Relaxed structures from a DFT study of the recoil ejection of Al from the surface of bare Al(100)

They can include metastable forms, forms that only their symmetry keeps from distorting, and reference structures, such as a clean host or a free molecule. Many lattices were held, and may come from another functional. Learned potentials proposed many of the starting structures, and made any amorphous part.

A slab (80 Al atoms), relaxed in r2SCAN with the first 32 atoms held:
80
Lattice="11.281 0 0 0 11.281 0 0 0 22" pbc="T T F"
Al 1.41 1.41 2
Al 4.23 1.41 2
Al 7.051 1.41 2
Al 9.871 1.41 2
Al 1.41 4.23 2
Al 4.23 4.23 2
Al 7.051 4.23 2
Al 9.871 4.23 2
Al 1.41 7.051 2
Al 4.23 7.051 2
Al 7.051 7.051 2
Al 9.871 7.051 2
Al 1.41 9.871 2
Al 4.23 9.871 2
Al 7.051 9.871 2
Al 9.871 9.871 2
Al 0 0 3.994
Al 2.82 0 3.994
Al 5.641 0 3.994
Al 8.461 0 3.994
Al 0 2.82 3.994
Al 2.82 2.82 3.994
Al 5.641 2.82 3.994
Al 8.461 2.82 3.994
Al 0 5.641 3.994
Al 2.82 5.641 3.994
Al 5.641 5.641 3.994
Al 8.461 5.641 3.994
Al 0 8.461 3.994
Al 2.82 8.461 3.994
Al 5.641 8.461 3.994
Al 8.461 8.461 3.994
Al 1.41 1.41 6.074
Al 4.23 1.41 6.074
Al 7.051 1.41 6.074
Al 9.871 1.41 6.074
Al 1.41 4.23 6.074
Al 4.23 4.23 6.074
Al 7.051 4.23 6.074
Al 9.871 4.23 6.074
Al 1.41 7.051 6.074
Al 4.23 7.051 6.074
Al 7.051 7.051 6.074
Al 9.871 7.051 6.074
Al 1.41 9.871 6.074
Al 4.23 9.871 6.074
Al 7.051 9.871 6.074
Al 9.871 9.871 6.074
Al 0 0 8.151
Al 2.82 0 8.151
Al 5.64 0 8.151
Al 8.461 0 8.151
Al 0 2.82 8.151
Al 2.82 2.82 8.151
Al 5.64 2.82 8.151
Al 8.461 2.82 8.151
Al 0 5.64 8.151
Al 2.82 5.64 8.151
Al 5.64 5.64 8.151
Al 8.461 5.64 8.151
Al 0 8.461 8.151
Al 2.82 8.461 8.151
Al 5.64 8.461 8.151
Al 8.461 8.461 8.151
Al 1.41 1.41 10.186
Al 4.23 1.41 10.186
Al 7.051 1.41 10.186
Al 9.871 1.41 10.186
Al 1.41 4.23 10.186
Al 4.23 4.23 10.186
Al 7.051 4.23 10.186
Al 9.871 4.23 10.186
Al 1.41 7.051 10.186
Al 4.23 7.051 10.186
Al 7.051 7.051 10.186
Al 9.871 7.051 10.186
Al 1.41 9.871 10.186
Al 4.23 9.871 10.186
Al 7.051 9.871 10.186
Al 9.871 9.871 10.186
